Relaxed point defects in KCdB3O6 (C2/c)

Each is one defect in a periodic cell, named by the atoms that it adds and removes. Nearby atoms may have rearranged, and its site needn't be the most stable one. Unless it was free, the lattice is the bulk crystal's, which may come from another functional.

One interstitial K atom (B36Cd12K13O72, charge +1), loosely relaxed in r2SCAN:
133
Lattice="-10.8043 -6.6378 0.0472 -10.8043 6.6378 0.0472 -0.0544 -6.6378 -11.9344" pbc="T T T"
O -9.853 -7.306 -11.35
O -17.169 -7.508 -11.159
O -2.793 -7.628 -11.105
O -8.076 -8.819 -10.962
B -8.596 -7.519 -10.962
B -12.289 -1.157 -10.866
K -10.732 -9.597 -10.765
O -15.343 -8.992 -10.833
B -15.898 -7.703 -10.82
O -11.7 -2.421 -10.828
O -11.447 -0.07 -10.632
O -13.487 -10.456 -10.475
B -6.795 -9.116 -10.452
O -7.805 -6.487 -10.494
Cd -18.104 -5.605 -10.495
Cd -10.946 -5.615 -10.462
B -10.351 -2.612 -10.456
B -14.037 -9.252 -10.409
O -15.08 -6.658 -10.401
Cd -3.766 -5.738 -10.444
O -9.804 -3.803 -10.365
O -17.094 -3.694 -10.394
K -14.398 -3.526 -10.268
K -7.143 -3.402 -10.348
O -9.583 -1.479 -10.166
B -10.106 -0.203 -10.221
B -13.762 -6.851 -9.988
B -6.528 -6.725 -9.995
O -13.282 -8.172 -9.926
O -6.063 -8.036 -9.941
O -20.258 -5.746 -9.772
O -12.999 -5.813 -9.661
O -5.782 -5.691 -9.601
K -0.957 -4.88 -8.949
O -17.735 -5.695 -8.221
O -10.495 -5.812 -8.145
O -3.253 -5.755 -8.046
O -10.221 -8.174 -7.884
O -6.637 -1.403 -7.933
B -9.735 -6.855 -7.825
B -16.985 -6.726 -7.829
O -13.928 -1.487 -7.637
B -13.403 -0.212 -7.598
K -9.111 -3.529 -7.538
K -16.365 -3.417 -7.465
B -9.469 -9.257 -7.405
O -8.413 -6.666 -7.425
O -13.7 -3.812 -7.443
O -6.41 -3.695 -7.42
B -5.905 -2.48 -7.414
Cd -8.943 0.9 -7.416
O -15.71 -6.488 -7.326
Cd -12.551 -5.619 -7.346
Cd -5.409 -5.61 -7.327
O -20.827 -3.822 -7.289
B -13.158 -2.619 -7.35
O -12.059 -0.081 -7.198
K -1.974 -2.955 -7.1
B -7.601 -7.713 -7.002
O -11.809 -2.43 -6.977
B -14.917 -7.516 -6.853
O -18.965 -2.364 -6.939
O -4.627 -2.181 -6.9
B -11.219 -1.166 -6.949
O -9.911 -0.993 -6.757
O -6.33 -7.521 -6.661
O -13.662 -7.301 -6.457
O -8.136 0.829 -5.273
O -11.751 -5.748 -5.158
O -15.406 0.894 -5.125
B -10.456 -5.607 -4.872
O -17.109 -4.349 -4.854
O -9.88 -4.335 -4.891
B -6.863 1.009 -4.905
O -2.764 -4.286 -4.828
B -14.125 1.065 -4.805
Cd -9.074 -1.048 -4.555
O -9.664 -6.691 -4.516
B -8.561 -4.115 -4.455
O -8.01 -2.918 -4.46
O -6.076 -0.056 -4.481
O -13.305 -0.001 -4.461
B -15.805 -4.103 -4.383
O -15.245 -2.911 -4.407
O -0.912 -2.836 -4.439
Cd -16.301 -1.021 -4.437
B -12.249 2.592 -4.358
Cd -12.733 -7.528 -4.312
K -19.769 -3.282 -4.309
K -12.552 -3.235 -4.309
K -5.354 -3.207 -4.331
B -8.342 -6.53 -4.082
B -11.972 0.175 -4.088
O -7.842 -5.228 -4.01
B -4.777 0.131 -3.999
O -11.498 1.485 -3.956
O -15.101 -5.2 -3.869
O -11.196 -0.883 -3.842
O -18.412 -0.953 -3.701
O -4.031 -0.915 -3.643
O -8.629 -0.907 -2.281
O -15.828 -0.96 -2.134
O -1.462 -0.883 -2.08
O -8.36 1.446 -2.003
O -11.965 -5.153 -1.914
B -7.882 0.137 -1.924
O -15.61 1.402 -1.861
B -11.489 -6.464 -1.789
B -15.099 0.104 -1.8
K -7.304 -3.206 -1.596
Cd -10.731 -0.888 -1.561
K -10.896 3.409 -1.568
B -11.208 -4.047 -1.523
K -14.492 -3.297 -1.526
O -4.649 -2.924 -1.467
O -11.74 -2.836 -1.485
B -7.649 2.539 -1.492
O -8.202 3.735 -1.468
O -10.152 -6.642 -1.431
Cd -3.586 -1.054 -1.369
Cd -17.939 -1.018 -1.404
O -6.582 -0.053 -1.445
O -13.774 -0.049 -1.374
B -14.898 2.519 -1.418
B -9.331 -5.577 -1.085
O -9.886 -4.29 -1.112
B -12.993 1.039 -1.003
B -5.791 1.008 -1.019
O -13.579 2.306 -0.977
O -6.346 2.29 -1.02
O -4.519 0.823 -0.653
O -18.857 0.888 -0.712
O -11.698 0.901 -0.712

One interstitial Cd atom (B36Cd13K12O72, charge +2), loosely relaxed in r2SCAN:
133
Lattice="-10.8043 -6.6378 0.0472 -10.8043 6.6378 0.0472 -0.0544 -6.6378 -11.9344" pbc="T T T"
O -16.956 -7.166 -11.326
O -2.64 -7.649 -11.209
O -10.076 -7.66 -11.065
O -15.25 -8.769 -10.973
O -8.1 -9.008 -10.858
B -15.71 -7.445 -10.949
B -8.781 -7.801 -10.826
K -7.017 -2.836 -10.772
O -11.548 -2.45 -10.777
B -12.173 -1.168 -10.808
Cd -3.701 -5.726 -10.582
B -6.741 -9.149 -10.487
O -14.864 -6.465 -10.459
O -13.573 -10.399 -10.427
B -14.009 -9.158 -10.431
O -8.021 -6.677 -10.435
Cd -10.912 -5.692 -10.441
Cd -18.121 -5.516 -10.443
O -11.398 -0.089 -10.4
K -10.852 -10.193 -10.32
O -16.975 -3.684 -10.304
K -14.273 -3.501 -10.262
B -10.253 -2.62 -10.289
O -6.014 -7.967 -10.249
B -6.632 -6.752 -10.176
O -9.655 -3.835 -10.235
B -10.079 -0.2 -9.971
O -13.24 -8.126 -9.866
B -13.629 -6.795 -9.919
O -9.546 -1.506 -9.86
O -6.064 -5.607 -9.764
O -20.173 -5.761 -9.619
O -12.85 -5.8 -9.471
Cd -8.143 -4.876 -8.923
O -3.438 -5.804 -8.365
O -17.725 -5.763 -8.119
O -10.221 -5.605 -8.073
O -6.741 -1.509 -7.978
O -13.851 -1.492 -7.924
B -13.461 -0.161 -7.872
B -17.013 -6.84 -7.819
B -9.652 -6.752 -7.666
O -10.273 -7.966 -7.591
O -6.635 -3.835 -7.599
K -2.015 -3.502 -7.572
O -10.118 -10.322 -7.485
K -16.242 -3.559 -7.469
B -6.036 -2.622 -7.546
B -9.548 -9.149 -7.352
O -15.694 -6.73 -7.391
O -8.263 -6.679 -7.411
Cd -5.378 -5.693 -7.396
O -13.521 -3.764 -7.355
B -13.083 -2.524 -7.355
Cd -12.589 -5.729 -7.256
O -12.226 0.169 -7.332
Cd -8.973 1.121 -7.342
K -9.271 -2.847 -7.059
O -4.74 -2.452 -7.061
B -14.919 -7.809 -6.982
B -7.505 -7.803 -7.017
O -18.992 -2.372 -6.936
O -11.843 -2.134 -6.814
B -11.382 -0.811 -6.84
O -17.015 -1.026 -6.725
O -13.647 -7.652 -6.629
O -10.136 -0.534 -6.461
O -4.568 -5.722 -5.304
O -11.744 -5.87 -5.2
O -8.148 0.91 -5.179
B -10.465 -5.642 -4.886
O -17.068 -4.333 -4.853
O -2.696 -4.308 -4.929
B -6.858 1.041 -4.86
B -14.095 1.07 -4.879
O -9.98 -4.33 -4.829
O -9.582 -6.671 -4.598
Cd -12.738 -7.728 -4.458
O -15.174 -2.935 -4.459
Cd -16.172 -1.039 -4.508
O -6.086 -0.042 -4.451
B -15.745 -4.121 -4.426
B -8.674 -4.024 -4.399
O -0.799 -2.926 -4.45
O -8.188 -2.796 -4.446
O -13.354 -0.019 -4.438
B -12.191 2.532 -4.393
K -12.543 -3.301 -4.297
K -19.688 -3.159 -4.265
K -5.405 -3.237 -4.315
Cd -9.201 -0.831 -4.325
B -8.285 -6.43 -4.131
B -4.75 0.109 -4.056
O -15.035 -5.234 -3.965
O -7.882 -5.099 -3.98
B -12.045 0.123 -3.96
O -11.529 1.416 -3.872
O -18.29 -0.818 -3.792
O -4.017 -0.958 -3.733
O -11.317 -0.941 -3.62
O -1.415 -0.958 -2.218
O -15.725 -0.94 -2.235
O -8.751 -0.819 -2.062
O -15.514 1.417 -1.98
O -12.01 -5.235 -1.885
B -14.998 0.123 -1.893
O -8.357 1.539 -1.915
B -11.488 -6.529 -1.844
B -7.952 0.207 -1.769
K -14.503 -3.304 -1.555
K -7.35 -3.164 -1.589
K -10.835 3.401 -1.584
O -10.151 -6.679 -1.452
O -4.634 -2.925 -1.494
Cd -17.84 -0.832 -1.526
B -14.851 2.533 -1.458
B -7.565 2.615 -1.497
O -8.052 3.844 -1.452
B -11.298 -4.121 -1.426
O -11.869 -2.935 -1.392
Cd -3.502 -1.087 -1.442
O -13.69 -0.019 -1.416
Cd -10.868 -1.035 -1.347
O -6.654 -0.033 -1.308
O -6.259 2.308 -1.068
B -9.381 -5.597 -1.04
O -9.975 -4.333 -1.001
B -5.772 0.996 -1.016
B -12.948 1.069 -0.974
O -13.542 2.329 -0.968
O -4.494 0.767 -0.7
O -18.897 0.908 -0.67
O -11.67 0.913 -0.598

One interstitial Cd atom (B36Cd13K12O72, charge +1, atomic moments summing to 0.7 μB), relaxed in r2SCAN:
133
Lattice="-10.8043 -6.6378 0.0472 -10.8043 6.6378 0.0472 -0.0544 -6.6378 -11.9344" pbc="T T T"
O -16.978 -7.201 -11.35
O -2.733 -7.531 -11.218
O -15.254 -8.773 -10.959
O -10.024 -7.678 -11.041
B -15.734 -7.457 -10.949
O -8.085 -9.072 -10.842
B -8.72 -7.833 -10.834
K -7.121 -2.849 -10.791
O -11.696 -2.361 -10.831
B -12.266 -1.074 -10.829
Cd -3.721 -5.634 -10.574
B -6.723 -9.231 -10.489
O -7.914 -6.729 -10.521
O -14.914 -6.457 -10.46
O -9.82 -3.811 -10.514
O -13.531 -10.35 -10.417
B -13.999 -9.121 -10.423
Cd -10.889 -5.72 -10.41
Cd -18.142 -5.576 -10.436
B -10.381 -2.606 -10.424
O -11.457 -0.019 -10.418
K -10.83 -10.195 -10.293
O -5.968 -8.075 -10.254
O -16.97 -3.775 -10.318
K -14.288 -3.443 -10.289
B -6.537 -6.824 -10.231
O -9.641 -1.516 -9.952
B -10.137 -0.201 -10.007
O -13.245 -8.072 -9.874
B -13.659 -6.744 -9.936
O -5.912 -5.705 -9.85
O -20.19 -5.793 -9.628
O -12.89 -5.733 -9.524
Cd -8.142 -4.921 -8.925
O -3.397 -5.736 -8.312
O -17.71 -5.796 -8.111
O -10.375 -5.702 -7.982
O -6.646 -1.519 -7.888
O -13.844 -1.437 -7.916
B -13.432 -0.109 -7.855
B -16.957 -6.842 -7.783
O -10.32 -8.074 -7.581
B -9.75 -6.824 -7.606
K -16.262 -3.562 -7.498
K -2.002 -3.446 -7.545
O -15.636 -6.659 -7.374
Cd -5.397 -5.724 -7.43
O -20.928 -3.774 -7.421
O -13.561 -3.714 -7.366
B -5.906 -2.609 -7.416
B -13.092 -2.485 -7.365
Cd -8.953 1.062 -7.35
B -9.566 -9.23 -7.346
O -8.372 -6.731 -7.322
Cd -12.566 -5.635 -7.263
O -6.466 -3.814 -7.327
O -12.177 0.177 -7.329
B -7.567 -7.835 -7.005
B -14.827 -7.714 -6.962
K -9.166 -2.851 -7.041
O -4.592 -2.363 -7.005
O -19.008 -2.436 -6.947
O -11.838 -2.136 -6.826
B -11.357 -0.822 -6.839
O -17.068 -1.043 -6.75
O -13.555 -7.533 -6.62
O -10.113 -0.565 -6.438
O -15.346 0.852 -5.265
O -8.152 0.91 -5.161
O -11.774 -5.786 -5.123
O -2.699 -4.34 -4.923
B -14.077 1.026 -4.882
B -6.859 1.041 -4.859
B -10.489 -5.588 -4.832
O -17.071 -4.333 -4.848
O -9.97 -4.288 -4.78
O -9.629 -6.641 -4.548
O -15.181 -2.934 -4.457
Cd -16.217 -1.055 -4.539
O -6.081 -0.044 -4.472
Cd -12.711 -7.686 -4.447
B -15.744 -4.124 -4.432
B -8.654 -4.018 -4.365
K -5.382 -3.286 -4.362
O -0.825 -2.923 -4.448
O -8.149 -2.797 -4.378
O -13.313 -0.048 -4.438
B -12.202 2.528 -4.385
K -19.725 -3.181 -4.259
K -12.542 -3.244 -4.294
Cd -9.173 -0.85 -4.31
B -8.312 -6.433 -4.132
B -4.744 0.102 -4.078
O -15.029 -5.24 -3.991
O -7.875 -5.113 -3.977
B -12.015 0.122 -3.946
O -11.522 1.424 -3.858
O -4.014 -0.964 -3.752
O -18.328 -0.838 -3.822
O -11.279 -0.93 -3.59
O -15.764 -0.929 -2.265
O -1.418 -0.965 -2.197
O -8.714 -0.839 -2.031
O -15.521 1.425 -1.994
O -12.014 -5.241 -1.861
B -15.028 0.123 -1.908
O -8.365 1.525 -1.917
B -11.493 -6.536 -1.822
B -7.926 0.205 -1.767
K -14.503 -3.243 -1.565
K -7.316 -3.182 -1.592
O -4.607 -2.922 -1.496
Cd -3.527 -1.046 -1.454
Cd -17.87 -0.848 -1.543
B -14.84 2.528 -1.466
B -7.585 2.62 -1.532
K -10.857 3.355 -1.54
O -8.089 3.842 -1.522
O -10.157 -6.683 -1.428
B -11.299 -4.124 -1.421
O -11.863 -2.935 -1.397
O -13.731 -0.048 -1.416
O -6.609 -0.003 -1.353
Cd -10.824 -1.055 -1.315
B -5.749 1.049 -1.068
O -6.269 2.35 -1.118
B -9.38 -5.597 -1.04
O -9.972 -4.333 -1.005
B -12.965 1.024 -0.971
O -13.539 2.297 -0.975
O -4.464 0.852 -0.778
O -18.892 0.909 -0.688
O -11.696 0.849 -0.59

One interstitial B atom (B37Cd12K12O72, charge +3), loosely relaxed in r2SCAN:
133
Lattice="-10.8043 -6.6378 0.0472 -10.8043 6.6378 0.0472 -0.0544 -6.6378 -11.9344" pbc="T T T"
Cd -17.243 -4.835 -11.73
O -9.917 -7.477 -11.272
O -2.486 -7.105 -11.171
O -7.994 -8.857 -10.958
B -8.63 -7.593 -10.955
B -12.021 -0.757 -10.876
O -11.608 -2.094 -10.839
O -7.861 -6.497 -10.567
O -11.03 0.232 -10.626
K -11.011 -9.859 -10.454
Cd -10.95 -5.658 -10.513
B -16.143 -7.281 -10.377
O -17.519 -6.958 -10.435
O -15.272 -6.235 -10.45
Cd -3.795 -5.512 -10.382
B -10.354 -2.521 -10.387
O -13.87 -10.106 -10.27
B -6.786 -9.051 -10.282
O -15.753 -8.575 -10.272
O -9.957 -3.76 -10.274
K -7.279 -3.426 -10.264
B -14.349 -8.891 -10.189
K -14.257 -2.986 -10.184
B -9.79 -0.175 -10.233
B -13.897 -6.465 -10.09
O -17.034 -3.625 -10.078
O -13.509 -7.794 -10.004
B -6.611 -6.646 -9.97
O -9.458 -1.481 -10.029
O -19.597 -5.885 -9.914
O -6.138 -7.948 -9.763
O -13.096 -5.453 -9.828
O -5.881 -5.597 -9.597
B -18.361 -6.334 -9.532
O -17.959 -6.123 -8.239
O -10.537 -5.878 -8.209
O -3.257 -5.837 -8.131
O -10.282 -8.235 -8.046
B -9.776 -6.938 -7.931
B -13.321 -0.269 -7.789
O -10.146 -10.535 -7.729
O -6.785 -1.717 -7.674
O -13.862 -1.557 -7.739
B -6.307 -0.454 -7.716
B -9.565 -9.341 -7.613
O -8.442 -6.803 -7.537
K -9.137 -3.664 -7.483
K -2.042 -3.442 -7.491
O -11.949 -0.148 -7.512
Cd -12.577 -5.696 -7.376
K -16.385 -3.635 -7.408
O -15.851 -6.73 -7.323
Cd -5.382 -5.87 -7.341
B -13.14 -2.68 -7.308
O -13.716 -3.864 -7.236
B -5.952 -2.778 -7.223
B -7.678 -7.873 -7.077
O -6.438 -3.981 -7.115
B -11.193 -1.231 -7.067
Cd -9.307 0.963 -7.09
O -19.088 -2.511 -7.035
O -11.787 -2.481 -6.977
B -14.941 -7.743 -6.897
O -4.638 -2.405 -6.894
O -9.896 -1.065 -6.761
O -13.676 -7.479 -6.621
O -17.216 -1.09 -6.636
O -8.061 0.666 -5.303
O -11.712 -5.959 -5.223
O -15.381 0.655 -5.105
B -10.416 -5.804 -4.95
O -9.859 -4.518 -4.888
B -14.077 0.827 -4.853
B -6.797 0.84 -4.895
O -17.052 -4.515 -4.79
O -13.538 2.118 -4.83
O -9.583 -6.889 -4.675
Cd -9.083 -1.21 -4.564
O -13.247 -0.245 -4.573
B -8.54 -4.288 -4.459
Cd -16.265 -1.239 -4.532
O -6.019 -0.242 -4.506
B -12.192 2.365 -4.497
O -11.681 3.584 -4.461
Cd -12.716 -7.776 -4.448
K -5.316 -3.488 -4.365
O -8.026 -3.073 -4.351
K -19.761 -3.393 -4.347
K -12.553 -3.449 -4.321
B -8.281 -6.703 -4.224
B -15.79 -4.28 -4.205
B -11.912 -0.061 -4.206
O -11.393 1.241 -4.238
O -7.773 -5.413 -4.14
O -15.279 -3.067 -4.063
B -4.74 -0.069 -3.963
O -15.077 -5.398 -3.77
O -18.352 -1.13 -3.794
O -11.178 -1.11 -3.837
O -3.998 -1.125 -3.609
O -8.718 -0.621 -2.366
O -1.357 -0.819 -2.224
B -7.932 0.379 -1.978
O -8.364 1.701 -1.961
B -11.399 -6.393 -1.921
O -11.911 -5.097 -1.894
K -7.253 -2.614 -1.817
O -10.022 -6.533 -1.652
Cd -18.031 -1.013 -1.586
O -15.875 -0.843 -1.639
O -6.619 0.116 -1.558
K -10.843 3.523 -1.578
B -11.171 -3.987 -1.47
Cd -10.747 -0.923 -1.522
B -15.077 0.199 -1.502
K -14.436 -3.206 -1.367
Cd -3.424 -0.89 -1.358
O -13.701 0.094 -1.384
O -15.602 1.53 -1.398
B -9.238 -5.45 -1.288
O -11.757 -2.82 -1.308
B -7.64 2.69 -1.299
O -9.801 -4.192 -1.187
B -14.781 2.682 -1.176
B -12.863 1.168 -1.093
O -13.419 2.459 -1.111
O -4.576 -2.802 -1.001
O -18.725 0.996 -1.015
B -5.801 1.094 -0.998
O -8.204 3.862 -1.044
O -6.333 2.387 -0.888
O -11.576 0.998 -0.816
O -4.556 0.843 -0.594

One interstitial B atom (B37Cd12K12O72, charge +2, atomic moments summing to 0.6 μB), loosely relaxed in r2SCAN:
133
Lattice="-10.8043 -6.6378 0.0472 -10.8043 6.6378 0.0472 -0.0544 -6.6378 -11.9344" pbc="T T T"
Cd -16.995 -5.142 -11.799
O -10.007 -7.544 -11.172
O -2.435 -7.143 -11.225
O -8.141 -8.979 -10.874
B -8.715 -7.696 -10.884
B -11.986 -0.805 -10.875
O -11.585 -2.147 -10.834
O -10.996 0.171 -10.562
O -7.9 -6.618 -10.547
Cd -3.753 -5.536 -10.481
O -13.81 -10.144 -10.366
K -10.932 -10.01 -10.445
Cd -10.975 -5.707 -10.426
B -10.342 -2.582 -10.364
B -6.869 -9.22 -10.335
O -15.712 -8.647 -10.306
O -9.93 -3.82 -10.309
K -7.249 -3.518 -10.277
K -14.318 -3.061 -10.282
B -14.304 -8.939 -10.238
B -16.158 -7.369 -10.13
O -17.54 -7.124 -10.119
B -6.599 -6.8 -10.077
O -17.16 -3.8 -10.135
B -9.774 -0.246 -10.113
O -13.469 -7.847 -10.009
O -6.121 -8.106 -9.947
B -13.901 -6.534 -9.88
O -15.306 -6.322 -9.94
O -9.466 -1.56 -9.925
O -19.605 -5.965 -9.705
O -5.844 -5.752 -9.74
O -13.087 -5.514 -9.671
B -18.349 -6.357 -9.318
O -3.215 -5.82 -8.244
O -10.51 -5.824 -8.112
O -10.287 -8.184 -7.962
O -17.942 -6.046 -8.033
B -9.759 -6.895 -7.853
B -13.292 -0.249 -7.867
O -13.828 -1.538 -7.845
O -10.165 -10.489 -7.666
B -9.572 -9.3 -7.556
K -2.049 -3.411 -7.559
O -8.414 -6.777 -7.492
Cd -5.362 -5.871 -7.478
K -9.129 -3.587 -7.454
O -6.795 -1.653 -7.515
B -6.312 -0.389 -7.5
O -11.938 -0.116 -7.512
K -16.381 -3.645 -7.448
Cd -12.579 -5.658 -7.302
O -6.413 -3.965 -7.331
B -5.938 -2.753 -7.252
B -13.135 -2.648 -7.339
O -13.719 -3.822 -7.232
B -7.646 -7.864 -7.083
O -15.863 -6.697 -7.054
O -19.079 -2.491 -7.013
O -11.792 -2.445 -6.962
B -11.2 -1.193 -7.026
Cd -9.332 1.017 -6.988
O -4.618 -2.409 -6.918
B -14.928 -7.741 -6.817
O -17.161 -1.101 -6.723
O -9.921 -1.019 -6.662
O -13.641 -7.503 -6.63
O -15.314 0.711 -5.315
O -11.743 -5.901 -5.17
O -8.161 0.735 -5.148
B -14.036 0.887 -4.978
B -10.442 -5.746 -4.912
O -13.479 2.17 -4.945
O -17.099 -4.483 -4.784
O -9.895 -4.456 -4.833
B -6.878 0.892 -4.792
O -9.605 -6.83 -4.674
Cd -16.221 -1.164 -4.582
O -13.24 -0.185 -4.596
Cd -12.718 -7.756 -4.455
B -8.559 -4.234 -4.454
B -12.165 2.409 -4.503
K -5.349 -3.502 -4.377
Cd -9.112 -1.162 -4.431
O -6.122 -0.191 -4.374
O -11.648 3.623 -4.427
B -8.281 -6.651 -4.271
B -15.788 -4.259 -4.308
K -12.568 -3.393 -4.317
K -19.732 -3.297 -4.263
O -8.043 -3.02 -4.334
O -7.769 -5.359 -4.222
O -15.252 -3.057 -4.249
B -11.927 -0.012 -4.153
O -11.398 1.285 -4.165
B -4.78 -0.043 -3.995
O -15.074 -5.384 -3.89
O -18.343 -1.068 -3.865
O -11.215 -1.062 -3.746
O -4.029 -1.109 -3.704
O -15.738 -0.74 -2.316
O -1.398 -0.846 -2.243
O -8.746 -0.627 -2.201
O -15.391 1.637 -2.101
B -14.97 0.293 -1.969
B -11.467 -6.402 -1.917
O -12.01 -5.117 -1.894
B -7.947 0.38 -1.857
O -8.356 1.714 -1.896
K -7.316 -2.742 -1.698
Cd -17.862 -0.848 -1.655
O -10.103 -6.533 -1.631
B -11.283 -4 -1.468
K -14.515 -3.092 -1.458
O -6.63 0.118 -1.451
K -10.808 3.505 -1.535
Cd -10.809 -0.948 -1.422
Cd -3.456 -0.911 -1.414
O -13.695 0.104 -1.436
B -14.739 2.694 -1.421
B -7.576 2.75 -1.37
B -9.319 -5.44 -1.279
O -11.869 -2.829 -1.332
O -9.922 -4.192 -1.164
O -4.573 -2.814 -1.203
O -8.081 3.966 -1.247
O -18.806 1.066 -1.046
B -5.771 1.119 -1.018
B -12.879 1.159 -1.026
O -13.436 2.444 -0.99
O -6.274 2.428 -0.953
O -4.5 0.883 -0.689
O -11.605 0.974 -0.698

O in place of one K atom (B36Cd12K11O73, charge +1), loosely relaxed in r2SCAN:
132
Lattice="-10.8043 -6.6378 0.0472 -10.8043 6.6378 0.0472 -0.0544 -6.6378 -11.9344" pbc="T T T"
O -9.894 -7.277 -11.264
O -2.878 -7.446 -11.186
O -17.221 -7.475 -11.118
O -15.344 -8.887 -10.854
O -8.06 -8.765 -10.891
B -15.912 -7.622 -10.874
B -8.649 -7.493 -10.879
O -11.757 -2.158 -10.812
B -12.409 -0.926 -10.827
O -15.116 -6.516 -10.574
Cd -17.889 -5.486 -10.563
Cd -10.958 -5.522 -10.495
O -7.861 -6.431 -10.402
Cd -3.747 -5.532 -10.442
O -11.658 0.208 -10.42
O -13.517 -10.314 -10.278
B -14.043 -9.113 -10.345
B -6.803 -9.007 -10.343
K -14.379 -3.326 -10.289
K -7.18 -3.342 -10.307
B -10.476 -2.381 -10.29
O -17.061 -3.576 -10.225
O -9.931 -3.565 -10.172
B -13.816 -6.685 -10.057
B -10.419 0.004 -9.957
O -13.362 -7.985 -9.879
B -6.565 -6.621 -9.932
O -9.79 -1.193 -9.858
O -6.092 -7.927 -9.818
O -13.07 -5.625 -9.736
O -5.802 -5.581 -9.583
O -20.372 -5.556 -9.506
O -10.255 -10.971 -9.211
O -17.542 -5.811 -8.258
O -10.07 -8.318 -8.217
O -10.533 -5.952 -8.224
O -3.175 -5.78 -8.08
B -9.727 -6.955 -7.947
B -16.783 -6.87 -7.902
O -20.41 -4.031 -7.887
O -6.563 -1.495 -7.872
B -9.248 -9.291 -7.794
K -1.81 -3.423 -7.755
O -13.788 -1.508 -7.798
B -13.251 -0.219 -7.764
O -15.455 -6.72 -7.552
O -11.871 -0.118 -7.457
O -8.472 -6.746 -7.374
Cd -12.61 -5.71 -7.412
O -13.665 -3.827 -7.381
K -9.135 -3.704 -7.439
K -16.277 -3.404 -7.444
B -13.09 -2.644 -7.375
B -5.858 -2.62 -7.386
Cd -5.299 -5.655 -7.324
O -6.447 -3.789 -7.286
Cd -8.63 0.458 -7.329
B -14.705 -7.793 -7.045
B -7.597 -7.744 -6.984
O -18.909 -2.452 -7.042
O -11.762 -2.458 -6.951
O -4.52 -2.402 -7.021
B -11.147 -1.213 -6.997
O -13.439 -7.625 -6.681
O -9.854 -1.12 -6.652
O -6.354 -7.539 -6.601
O -11.749 -5.804 -5.234
O -8.144 0.804 -5.201
O -15.376 0.877 -5.108
B -10.475 -5.653 -4.871
O -2.692 -4.332 -4.921
B -14.068 1.029 -4.869
B -6.847 0.985 -4.895
O -17.125 -4.362 -4.81
O -9.895 -4.38 -4.841
O -0.782 -2.927 -4.567
O -13.258 -0.058 -4.572
O -6.018 -0.084 -4.608
Cd -12.661 -7.679 -4.465
O -9.691 -6.736 -4.479
B -12.16 2.518 -4.496
B -15.803 -4.109 -4.373
Cd -9.113 -1.09 -4.396
Cd -16.305 -0.991 -4.357
B -8.595 -4.154 -4.35
K -12.566 -3.296 -4.295
K -5.353 -3.24 -4.333
O -8.045 -2.956 -4.306
O -15.285 -2.9 -4.334
K -19.728 -3.316 -4.201
B -11.941 0.103 -4.127
B -4.71 0.106 -4.137
O -11.423 1.401 -4.091
B -8.381 -6.572 -4.023
O -15.05 -5.221 -3.987
O -7.884 -5.275 -3.91
O -11.22 -0.953 -3.763
O -3.965 -0.942 -3.796
O -18.44 -0.995 -3.653
O -1.473 -0.865 -2.188
O -8.684 -0.833 -2.175
O -15.9 -0.838 -2.067
B -7.937 0.219 -1.851
O -8.427 1.527 -1.904
B -11.547 -6.443 -1.776
O -12.051 -5.15 -1.805
B -15.15 0.225 -1.762
O -15.684 1.515 -1.732
K -14.514 -3.174 -1.482
K -7.375 -3.135 -1.509
O -11.847 -2.828 -1.533
Cd -3.602 -0.915 -1.476
O -6.607 0.047 -1.451
O -13.793 0.072 -1.47
K -10.953 3.495 -1.539
B -11.303 -4.02 -1.418
O -4.667 -2.801 -1.418
Cd -10.796 -0.971 -1.371
Cd -18.019 -0.946 -1.351
B -14.926 2.636 -1.368
B -7.713 2.617 -1.393
O -10.226 -6.615 -1.333
O -8.282 3.806 -1.326
B -9.438 -5.528 -0.957
O -9.978 -4.254 -1.011
B -13.006 1.135 -1.042
B -5.816 1.107 -1.019
O -13.587 2.409 -0.994
O -6.396 2.38 -0.967
O -4.534 0.938 -0.694
O -11.72 0.97 -0.724
O -18.966 0.916 -0.538
